Relaxed structures from a DFT study of Mo((CH3)3CN)2 adsorbed on Mo(111)

They can include metastable forms and reference structures, such as a clean host or a free molecule. Learned potentials proposed many of the starting structures, and made any amorphous part.

A slab (C8H18Mo109N2), relaxed in rev-vdW-DF2 with the first 54 atoms held:
137
Lattice="13.3588 0 0 -6.6794 11.5691 0 0 0 27.5" pbc="T T F"
Mo 0 2.571 6
Mo 4.453 2.571 6
Mo 8.906 2.571 6
Mo -2.226 6.427 6
Mo 2.227 6.427 6
Mo 6.679 6.427 6
Mo -4.453 10.284 6
Mo 0 10.284 6
Mo 4.453 10.284 6
Mo 2.227 1.286 6.909
Mo 6.679 1.286 6.909
Mo 11.132 1.286 6.909
Mo 0 5.142 6.909
Mo 4.453 5.142 6.909
Mo 8.906 5.142 6.909
Mo -2.226 8.998 6.909
Mo 2.226 8.998 6.909
Mo 6.679 8.998 6.909
Mo 0 0 7.818
Mo 4.453 0 7.818
Mo 8.906 0 7.818
Mo -2.227 3.856 7.818
Mo 2.226 3.856 7.818
Mo 6.679 3.856 7.818
Mo -4.453 7.713 7.818
Mo 0 7.713 7.818
Mo 4.453 7.713 7.818
Mo 0 2.571 8.727
Mo 4.453 2.571 8.727
Mo 8.906 2.571 8.727
Mo -2.226 6.427 8.727
Mo 2.227 6.427 8.727
Mo 6.679 6.427 8.727
Mo -4.453 10.284 8.727
Mo 0 10.284 8.727
Mo 4.453 10.284 8.727
Mo 2.227 1.286 9.636
Mo 6.679 1.286 9.636
Mo 11.132 1.286 9.636
Mo 0 5.142 9.636
Mo 4.453 5.142 9.636
Mo 8.906 5.142 9.636
Mo -2.226 8.998 9.636
Mo 2.226 8.998 9.636
Mo 6.679 8.998 9.636
Mo 0 0 10.545
Mo 4.453 0 10.545
Mo 8.906 0 10.545
Mo -2.227 3.856 10.545
Mo 2.226 3.856 10.545
Mo 6.679 3.856 10.545
Mo -4.453 7.713 10.545
Mo 0 7.713 10.545
Mo 4.453 7.713 10.545
Mo -0.007 2.575 11.448
Mo 4.446 2.566 11.463
Mo 8.913 2.572 11.47
Mo -2.224 6.42 11.47
Mo 2.219 6.425 11.466
Mo 6.682 6.426 11.464
Mo -4.452 10.292 11.463
Mo -0.001 10.284 11.455
Mo 4.451 10.292 11.466
Mo 2.223 1.288 12.404
Mo 6.685 1.284 12.391
Mo 11.124 1.293 12.388
Mo -0.01 5.146 12.388
Mo 4.458 5.138 12.391
Mo 8.899 5.146 12.393
Mo -2.222 8.994 12.391
Mo 2.226 8.998 12.378
Mo 6.685 8.996 12.391
Mo 4.439 0.008 13.295
Mo 8.914 0.005 13.281
Mo 13.342 0.01 13.302
Mo 6.677 3.834 13.287
Mo -2.218 3.852 13.303
Mo 2.209 3.865 13.302
Mo -4.435 7.726 13.287
Mo 0 7.703 13.281
Mo 4.455 7.711 13.284
Mo -0.006 2.575 14.228
Mo 2.231 6.413 14.238
Mo -0.004 10.286 14.245
Mo 4.468 10.287 14.238
Mo 4.462 2.574 14.266
Mo 8.941 2.568 14.304
Mo -2.206 6.398 14.304
Mo 6.694 6.419 14.269
Mo -4.451 10.274 14.266
Mo 6.685 1.264 15.021
Mo 4.465 5.139 15.01
Mo 8.863 5.167 15.018
Mo -2.205 9.004 15.021
Mo 2.227 8.998 15
Mo 6.688 8.989 15.01
Mo 11.086 1.221 15.138
Mo 2.221 1.289 15.083
Mo 0.033 5.214 15.138
Mo 6.676 3.83 15.738
Mo -4.431 7.729 15.738
Mo 4.46 7.708 15.723
Mo 4.454 0 15.756
Mo 2.276 3.87 15.822
Mo 11.033 3.914 15.797
Mo 0.017 7.823 15.802
Mo 2.139 11.499 15.802
Mo 6.693 11.519 15.822
Mo -0.196 2.684 16.708
N 12.093 0.993 17.112
N 0.735 4.456 17.113
H 1.314 7.117 17.447
H 3.399 10.73 17.447
H 9.449 0.89 17.806
H -0.498 6.796 17.807
C 10.063 0.028 18.159
H 3.026 5.48 18.17
C 0.556 6.697 18.159
H 5.672 10.066 18.171
C 11.505 0.5 18.386
C 0.868 5.211 18.387
C 2.309 5.068 18.901
C 5.67 10.893 18.901
H 10.952 2.501 19.055
H 2.552 4.006 19.062
H -1.141 4.689 19.057
H 0.642 7.282 19.088
H 2.919 11.23 19.088
H 6.712 11.213 19.063
C 11.483 1.614 19.437
C -0.107 4.673 19.438
H -0.85 1.901 19.707
H 0.158 3.642 19.708
H 2.441 5.602 19.855
H 5.273 10.511 19.856
H 10.978 1.275 20.355
H -0.066 5.28 20.355

A slab (C8H18Mo109N2), relaxed in rev-vdW-DF2 with the first 54 atoms held:
137
Lattice="13.3588 0 0 -6.6794 11.5691 0 0 0 27.5" pbc="T T F"
Mo 0 2.571 6
Mo 4.453 2.571 6
Mo 8.906 2.571 6
Mo -2.226 6.427 6
Mo 2.227 6.427 6
Mo 6.679 6.427 6
Mo -4.453 10.284 6
Mo 0 10.284 6
Mo 4.453 10.284 6
Mo 2.227 1.286 6.909
Mo 6.679 1.286 6.909
Mo 11.132 1.286 6.909
Mo 0 5.142 6.909
Mo 4.453 5.142 6.909
Mo 8.906 5.142 6.909
Mo -2.226 8.998 6.909
Mo 2.226 8.998 6.909
Mo 6.679 8.998 6.909
Mo 0 0 7.818
Mo 4.453 0 7.818
Mo 8.906 0 7.818
Mo -2.227 3.856 7.818
Mo 2.226 3.856 7.818
Mo 6.679 3.856 7.818
Mo -4.453 7.713 7.818
Mo 0 7.713 7.818
Mo 4.453 7.713 7.818
Mo 0 2.571 8.727
Mo 4.453 2.571 8.727
Mo 8.906 2.571 8.727
Mo -2.226 6.427 8.727
Mo 2.227 6.427 8.727
Mo 6.679 6.427 8.727
Mo -4.453 10.284 8.727
Mo 0 10.284 8.727
Mo 4.453 10.284 8.727
Mo 2.227 1.286 9.636
Mo 6.679 1.286 9.636
Mo 11.132 1.286 9.636
Mo 0 5.142 9.636
Mo 4.453 5.142 9.636
Mo 8.906 5.142 9.636
Mo -2.226 8.998 9.636
Mo 2.226 8.998 9.636
Mo 6.679 8.998 9.636
Mo 0 0 10.545
Mo 4.453 0 10.545
Mo 8.906 0 10.545
Mo -2.227 3.856 10.545
Mo 2.226 3.856 10.545
Mo 6.679 3.856 10.545
Mo -4.453 7.713 10.545
Mo 0 7.713 10.545
Mo 4.453 7.713 10.545
Mo 6.672 6.432 11.445
Mo -0.001 2.569 11.457
Mo 4.452 2.579 11.467
Mo 8.906 2.579 11.463
Mo -2.233 6.422 11.463
Mo 2.234 6.428 11.47
Mo -4.461 10.282 11.467
Mo 0.003 10.281 11.464
Mo 4.456 10.277 11.469
Mo 2.228 1.286 12.382
Mo 6.684 1.282 12.391
Mo 11.136 1.281 12.392
Mo 0.006 5.138 12.392
Mo 4.445 5.148 12.387
Mo 8.902 5.143 12.403
Mo -2.221 8.995 12.389
Mo 2.219 9.001 12.393
Mo 6.669 9.004 12.389
Mo 8.922 0.011 13.285
Mo 2.236 3.862 13.282
Mo 6.663 3.865 13.301
Mo 11.119 3.864 13.294
Mo -0.003 7.689 13.287
Mo 4.462 7.71 13.303
Mo 8.89 7.723 13.302
Mo -2.222 11.565 13.284
Mo 6.68 11.557 13.295
Mo 4.466 2.573 14.24
Mo 6.676 6.432 14.217
Mo -4.445 10.267 14.243
Mo -0.002 2.578 14.253
Mo 8.909 2.56 14.267
Mo -2.216 6.428 14.267
Mo 2.262 6.424 14.303
Mo 4.466 10.249 14.309
Mo 0.013 10.276 14.273
Mo 2.235 1.285 14.999
Mo 6.686 1.276 15.013
Mo 11.146 1.291 15.018
Mo 0.007 5.119 15.023
Mo -2.212 8.992 15.014
Mo 2.18 9.019 15.021
Mo 4.406 5.08 15.135
Mo 8.9 5.143 15.079
Mo 6.72 9.078 15.156
Mo 8.93 0.016 15.738
Mo -0.004 7.683 15.739
Mo -2.22 11.567 15.727
Mo 0.008 0.089 15.778
Mo 2.146 3.785 15.804
Mo 6.689 3.799 15.82
Mo 11.131 3.856 15.756
Mo -4.386 7.721 15.823
Mo 4.354 7.771 15.796
Mo 6.502 6.532 16.682
N 5.411 4.861 17.101
N 7.428 8.301 17.109
H 3.452 3.019 17.483
H 2.754 4.721 17.814
H -5.54 11.011 17.768
H -4.053 10.067 17.968
C 3.405 3.892 18.182
H 5.569 9.952 18.221
H 5.763 2.47 18.333
C 4.823 4.439 18.398
C 7.488 8.948 18.446
C -5.051 10.239 18.402
H 4.117 6.435 18.916
C 6.07 9.275 18.934
C 5.71 3.343 19.006
H 5.457 8.364 19.015
H 2.955 3.526 19.118
H -4.145 7.769 19.073
H 6.733 3.721 19.16
C 4.729 5.632 19.358
C 8.186 7.972 19.412
H -4.949 10.672 19.409
H 7.651 7.01 19.453
H 5.73 6.032 19.584
H 6.097 9.762 19.921
H 5.313 3.007 19.978
H 4.267 5.332 20.311
H 8.228 8.388 20.43

A slab (C8H18Mo109N2), relaxed in rev-vdW-DF2 with the first 54 atoms held:
137
Lattice="13.3588 0 0 -6.6794 11.5691 0 0 0 27.5" pbc="T T F"
Mo 0 2.571 6
Mo 4.453 2.571 6
Mo 8.906 2.571 6
Mo -2.226 6.427 6
Mo 2.227 6.427 6
Mo 6.679 6.427 6
Mo -4.453 10.284 6
Mo 0 10.284 6
Mo 4.453 10.284 6
Mo 2.227 1.286 6.909
Mo 6.679 1.286 6.909
Mo 11.132 1.286 6.909
Mo 0 5.142 6.909
Mo 4.453 5.142 6.909
Mo 8.906 5.142 6.909
Mo -2.226 8.998 6.909
Mo 2.226 8.998 6.909
Mo 6.679 8.998 6.909
Mo 0 0 7.818
Mo 4.453 0 7.818
Mo 8.906 0 7.818
Mo -2.227 3.856 7.818
Mo 2.226 3.856 7.818
Mo 6.679 3.856 7.818
Mo -4.453 7.713 7.818
Mo 0 7.713 7.818
Mo 4.453 7.713 7.818
Mo 0 2.571 8.727
Mo 4.453 2.571 8.727
Mo 8.906 2.571 8.727
Mo -2.226 6.427 8.727
Mo 2.227 6.427 8.727
Mo 6.679 6.427 8.727
Mo -4.453 10.284 8.727
Mo 0 10.284 8.727
Mo 4.453 10.284 8.727
Mo 2.227 1.286 9.636
Mo 6.679 1.286 9.636
Mo 11.132 1.286 9.636
Mo 0 5.142 9.636
Mo 4.453 5.142 9.636
Mo 8.906 5.142 9.636
Mo -2.226 8.998 9.636
Mo 2.226 8.998 9.636
Mo 6.679 8.998 9.636
Mo 0 0 10.545
Mo 4.453 0 10.545
Mo 8.906 0 10.545
Mo -2.227 3.856 10.545
Mo 2.226 3.856 10.545
Mo 6.679 3.856 10.545
Mo -4.453 7.713 10.545
Mo 0 7.713 10.545
Mo 4.453 7.713 10.545
Mo 8.899 2.576 11.445
Mo -0.006 2.566 11.463
Mo 4.46 2.572 11.47
Mo -2.235 6.426 11.467
Mo 2.229 6.425 11.464
Mo 6.683 6.42 11.469
Mo -4.454 10.281 11.457
Mo -0.001 10.291 11.467
Mo 4.453 10.291 11.463
Mo 2.233 1.282 12.392
Mo 6.671 1.292 12.387
Mo 11.129 1.287 12.403
Mo 0.005 5.138 12.389
Mo 4.446 5.145 12.394
Mo 8.895 5.147 12.389
Mo -2.225 8.998 12.382
Mo 2.231 8.995 12.391
Mo 6.683 8.994 12.392
Mo 4.462 0.005 13.282
Mo 8.889 0.008 13.301
Mo 13.345 0.008 13.294
Mo 2.224 3.833 13.287
Mo 6.688 3.853 13.303
Mo 11.116 3.866 13.302
Mo 0.005 7.709 13.284
Mo 4.469 7.723 13.285
Mo 8.907 7.701 13.295
Mo 8.902 2.575 14.217
Mo -2.219 6.41 14.244
Mo 0.013 10.286 14.24
Mo 0.01 2.571 14.267
Mo 4.489 2.568 14.303
Mo 2.239 6.42 14.273
Mo 6.692 6.392 14.309
Mo -4.455 10.29 14.252
Mo 4.456 10.273 14.267
Mo 2.234 1.262 15.023
Mo 0.015 5.136 15.014
Mo 4.406 5.162 15.021
Mo -2.219 8.997 14.999
Mo 2.233 8.989 15.013
Mo 6.693 9.003 15.018
Mo 6.632 1.224 15.135
Mo 11.127 1.287 15.079
Mo 8.946 5.222 15.156
Mo 2.222 3.827 15.739
Mo 0.006 7.711 15.727
Mo 4.477 7.729 15.738
Mo 13.357 0 15.756
Mo -2.16 3.865 15.823
Mo 6.579 3.915 15.796
Mo -4.446 7.802 15.778
Mo -2.307 11.496 15.805
Mo 2.235 11.512 15.821
Mo 8.728 2.675 16.682
N 7.636 1.005 17.1
N 9.653 4.446 17.108
H -0.987 10.724 17.477
H 4.975 0.845 17.822
H -3.329 7.158 17.772
H -1.837 6.221 17.971
C 5.637 0.021 18.182
H 7.786 6.09 18.221
H 1.332 10.196 18.35
C 7.048 0.586 18.398
C 9.708 5.092 18.446
C -2.836 6.386 18.404
H 6.319 2.577 18.9
C 8.289 5.413 18.933
H 7.678 4.501 19.009
C 1.267 11.073 19.017
H -1.92 3.919 19.074
H -1.486 11.215 19.117
H 2.285 11.465 19.171
C 6.938 1.784 19.35
C 10.409 4.118 19.412
H -2.737 6.818 19.412
H 9.878 3.154 19.452
H 7.933 2.195 19.579
H 8.312 5.897 19.922
H 0.872 10.74 19.99
H 6.475 1.484 20.303
H 10.448 4.533 20.431

A slab (C8H18Mo109N2), relaxed in rev-vdW-DF2 with the first 54 atoms held:
137
Lattice="13.3588 0 0 -6.6794 11.5691 0 0 0 27.5" pbc="T T F"
Mo 0 2.571 6
Mo 4.453 2.571 6
Mo 8.906 2.571 6
Mo -2.226 6.427 6
Mo 2.227 6.427 6
Mo 6.679 6.427 6
Mo -4.453 10.284 6
Mo 0 10.284 6
Mo 4.453 10.284 6
Mo 2.227 1.286 6.909
Mo 6.679 1.286 6.909
Mo 11.132 1.286 6.909
Mo 0 5.142 6.909
Mo 4.453 5.142 6.909
Mo 8.906 5.142 6.909
Mo -2.226 8.998 6.909
Mo 2.226 8.998 6.909
Mo 6.679 8.998 6.909
Mo 0 0 7.818
Mo 4.453 0 7.818
Mo 8.906 0 7.818
Mo -2.227 3.856 7.818
Mo 2.226 3.856 7.818
Mo 6.679 3.856 7.818
Mo -4.453 7.713 7.818
Mo 0 7.713 7.818
Mo 4.453 7.713 7.818
Mo 0 2.571 8.727
Mo 4.453 2.571 8.727
Mo 8.906 2.571 8.727
Mo -2.226 6.427 8.727
Mo 2.227 6.427 8.727
Mo 6.679 6.427 8.727
Mo -4.453 10.284 8.727
Mo 0 10.284 8.727
Mo 4.453 10.284 8.727
Mo 2.227 1.286 9.636
Mo 6.679 1.286 9.636
Mo 11.132 1.286 9.636
Mo 0 5.142 9.636
Mo 4.453 5.142 9.636
Mo 8.906 5.142 9.636
Mo -2.226 8.998 9.636
Mo 2.226 8.998 9.636
Mo 6.679 8.998 9.636
Mo 0 0 10.545
Mo 4.453 0 10.545
Mo 8.906 0 10.545
Mo -2.227 3.856 10.545
Mo 2.226 3.856 10.545
Mo 6.679 3.856 10.545
Mo -4.453 7.713 10.545
Mo 0 7.713 10.545
Mo 4.453 7.713 10.545
Mo 8.898 2.575 11.445
Mo -0.006 2.567 11.463
Mo 4.461 2.571 11.469
Mo -2.234 6.425 11.467
Mo 2.23 6.426 11.464
Mo 6.682 6.42 11.47
Mo -4.451 10.285 11.457
Mo -0.003 10.292 11.467
Mo 4.454 10.291 11.463
Mo 2.232 1.285 12.392
Mo 6.67 1.292 12.389
Mo 11.13 1.288 12.403
Mo 0.005 5.139 12.391
Mo 4.447 5.146 12.393
Mo 8.896 5.146 12.387
Mo -2.226 8.997 12.382
Mo 2.232 8.995 12.389
Mo 6.686 8.995 12.392
Mo 4.464 0.005 13.295
Mo 8.889 0.009 13.302
Mo 13.346 0.008 13.294
Mo 2.225 3.837 13.285
Mo 6.686 3.85 13.303
Mo 11.117 3.867 13.301
Mo 0.005 7.71 13.284
Mo 4.472 7.726 13.287
Mo 8.906 7.702 13.282
Mo 8.9 2.572 14.217
Mo -2.222 6.414 14.241
Mo 0.019 10.285 14.243
Mo 0.011 2.574 14.267
Mo 4.49 2.577 14.309
Mo 2.239 6.42 14.273
Mo 6.7 6.397 14.304
Mo -4.459 10.282 14.253
Mo 4.458 10.274 14.267
Mo 2.229 1.271 15.018
Mo 0.012 5.141 15.013
Mo 4.412 5.172 15.021
Mo -2.221 8.991 14.999
Mo 2.239 8.988 15.014
Mo 6.704 9.003 15.023
Mo 11.129 1.29 15.079
Mo 8.936 5.213 15.135
Mo 6.631 1.21 15.156
Mo 2.224 3.828 15.738
Mo 0.005 7.708 15.727
Mo 4.477 7.731 15.739
Mo 0 0.001 15.756
Mo -2.172 3.877 15.821
Mo 6.579 3.913 15.796
Mo -4.431 7.818 15.804
Mo -2.3 11.518 15.778
Mo 2.254 11.507 15.822
Mo 8.727 2.671 16.682
N 7.659 0.984 17.108
N 9.628 4.452 17.101
H -3.109 7.066 17.483
H 8.427 6.828 17.819
H -1.166 10.855 17.766
H 0.396 10.043 17.972
H 5.299 1.765 18.222
C 9.471 6.674 18.184
H -1.484 5.33 18.341
C 7.13 0.609 18.446
C 9.698 5.171 18.399
C -0.254 10.821 18.403
C 6.137 1.671 18.934
H 7.613 4.792 18.909
H 6.616 2.659 19.014
C -2.27 4.943 19.012
H -3.792 7.246 19.12
H 2.337 11.276 19.073
H -2.093 3.866 19.165
C 8.325 0.494 19.412
C 8.613 4.66 19.355
H -0.58 10.517 19.41
H 8.89 1.44 19.452
H 8.762 3.593 19.584
H 5.729 1.404 19.922
H -2.179 5.452 19.984
H 8.64 5.211 20.308
H 7.987 0.25 20.43
